Relaxed crystal structures

Mg2TiO4 (Pnma), relaxed in r2SCAN:
{"group": "Pnma", "cell": {"a": 10.252, "b": 6.041, "c": 5.043}, "sites": [["Mg", "4a", 0, 0, 0], ["Mg", "4c", 0.2732, 0.25, 0.9883], ["Ti", "4c", 0.0975, 0.25, 0.4385], ["O", "4c", 0.0898, 0.25, 0.8018], ["O", "4c", 0.4385, 0.25, 0.224], ["O", "8d", 0.1664, 0.0164, 0.2617]]}

Mg2TiO4 (Imma), relaxed in r2SCAN:
{"group": "Imma", "cell": {"a": 5.878, "b": 12.052, "c": 8.451}, "sites": [["Mg", "4a", 0, 0, 0], ["Mg", "4e", 0, 0.25, 0.9835], ["Mg", "8g", 0.25, 0.1322, 0.25], ["Ti", "8h", 0, 0.1163, 0.6238], ["O", "4e", 0, 0.25, 0.2241], ["O", "4e", 0, 0.25, 0.738], ["O", "8h", 0, 0.0055, 0.2483], ["O", "16j", 0.2463, 0.1223, 0.9976]]}
